Relaxed structures from a DFT study of the aqueous cleavage of the Si-Si bond of SiF-Si across the dimer of a nine-atom cage cut from Si(100) and capped with H (a cluster model of silicon) by HF2⁻; 3 further explicit waters

They can include metastable forms and fragments. Learned potentials proposed many of the starting structures.

The reactants' complex (3 F, 20 H, 3 O and 9 Si atoms, charge -1, singlet), relaxed in B3LYP-D4 in a continuum of water:
35
pbc="F F F"
F -1.477 1.179 -2.076
Si -0.528 -0.105 -1.638
Si 0.997 -0.666 -3.34
Si 2.652 -1.712 -2.039
Si 1.741 -3.643 -1.053
Si -0.185 -3.15 0.205
Si -1.765 -2.042 -1.143
Si 0.318 -1.453 1.75
Si 0.775 0.347 0.301
Si 2.982 -0.042 -0.418
F 0.269 4.07 2.862
F -0.436 4.689 0.78
O -1.006 1.82 3.739
O -2.367 3.152 -0.175
O -2.669 1.094 1.592
H 0.389 -1.538 -4.379
H 1.545 0.557 -3.988
H 3.875 -2.051 -2.819
H 1.405 -4.626 -2.12
H 2.757 -4.268 -0.16
H -0.727 -4.391 0.824
H -2.154 -2.794 -2.365
H -2.985 -1.73 -0.351
H -0.848 -1.205 2.635
H 1.499 -1.772 2.597
H 0.544 1.699 0.868
H 3.572 1.164 -1.062
H 3.869 -0.464 0.699
H -1.592 1.559 2.994
H -0.072 4.374 1.84
H -0.544 2.626 3.421
H -2.005 2.675 -0.94
H -1.628 3.723 0.153
H -2.598 1.853 0.958
H -3.603 1.067 1.846

The products' complex (3 F, 20 H, 3 O and 9 Si atoms, charge -1, singlet), relaxed in B3LYP-D4 in a continuum of water:
35
pbc="F F F"
F 0.191 2.054 -0.541
Si -1.139 1.395 -1.626
Si -2.344 0.98 0.351
Si -1.264 -0.614 1.708
Si 1.034 -0.803 1.259
Si 1.418 -1.469 -0.96
Si 0.533 0.023 -2.553
Si 0.369 -3.542 -1.29
Si -1.936 -3.272 -0.951
Si -2.274 -2.692 1.297
F -1.275 2.922 -2.255
F -2.385 0.819 -2.668
O 3.193 3.224 2.003
O 0.449 3.163 1.936
O 2.974 2.403 -0.693
H -2.449 2.245 1.135
H -3.736 0.505 0.104
H -1.448 -0.272 3.15
H 1.59 -1.859 2.155
H 1.749 0.46 1.576
H 2.887 -1.637 -1.167
H 1.653 0.882 -3.036
H 0.067 -0.778 -3.721
H 0.647 -4.039 -2.667
H 0.874 -4.564 -0.33
H -2.424 -2.161 -1.816
H -3.729 -2.618 1.609
H -1.68 -3.757 2.154
H 2.007 2.269 -0.713
H 0.287 2.807 1.036
H 3.48 2.497 2.576
H 0.017 4.03 1.945
H 2.206 3.226 2.071
H 3.15 2.673 0.235
H -2.692 -4.503 -1.316

An intermediate (3 F, 20 H, 3 O and 9 Si atoms, charge -1, singlet), relaxed in B3LYP-D4 in a continuum of water:
35
pbc="F F F"
F -1.029 -1.489 -0.095
Si -0.574 0.268 0.264
Si 0.281 -0.421 2.356
Si 2.597 -0.428 1.918
Si 3.352 1.795 1.855
Si 2.057 3.05 0.352
Si -0.235 2.654 0.702
Si 2.234 2.066 -1.769
Si 1.127 0.032 -1.39
Si 2.69 -1.312 -0.256
F -2.206 0.576 -0.071
F -5.31 -2.014 -0.376
O -3.105 -2.698 1.286
O -1.903 -2.426 -2.475
O -3.898 -0.721 -1.836
H -0.031 0.527 3.463
H -0.142 -1.78 2.802
H 3.387 -1.211 2.913
H 3.257 2.384 3.222
H 4.791 1.835 1.464
H 2.495 4.477 0.374
H -0.939 3.549 -0.274
H -0.653 3.148 2.053
H 3.63 1.867 -2.253
H 1.526 2.906 -2.779
H 0.653 -0.63 -2.641
H 2.255 -2.738 -0.24
H 4.059 -1.266 -0.843
H -4.723 -1.458 -1.013
H -2.377 -2.263 0.798
H -3.902 -2.502 0.76
H -1.458 -2.156 -1.641
H -1.314 -2.117 -3.181
H -3.226 -1.355 -2.207
H -3.367 -0.151 -1.242

An intermediate (3 F, 20 H, 3 O and 9 Si atoms, charge -1, singlet), relaxed in B3LYP-D4 in a continuum of water:
35
pbc="F F F"
F 2.138 -0.968 2.098
Si 0.844 0.009 1.903
Si -1.169 -1.194 1.664
Si -2.907 0.215 0.931
Si -2.365 2.433 1.472
Si -0.586 3.144 0.117
Si 1.37 1.994 0.747
Si -1.038 2.663 -2.139
Si -1.057 0.324 -2.433
Si -3.143 -0.03 -1.395
F 0.681 0.581 3.446
F 3.651 -0.813 -1.108
O 4.093 -3.307 0.039
O 1.384 -3.709 -0.263
O 1.312 -1.037 -0.591
H -1.012 -2.371 0.772
H -1.474 -1.703 3.034
H -4.136 -0.178 1.685
H -3.55 3.303 1.22
H -2.026 2.565 2.919
H -0.342 4.597 0.368
H 2.145 2.813 1.726
H 2.248 1.741 -0.423
H 0.073 3.321 -2.9
H -2.259 3.455 -2.505
H -1.524 0.286 -3.88
H -4.308 0.829 -1.792
H -3.637 -1.433 -1.581
H 2.639 -0.86 -0.921
H 4.097 -2.43 -0.398
H 4.662 -3.866 -0.513
H 0.993 -3.956 0.589
H 2.36 -3.693 -0.109
H 1.194 -2.023 -0.511
H 0.648 -0.705 -1.269
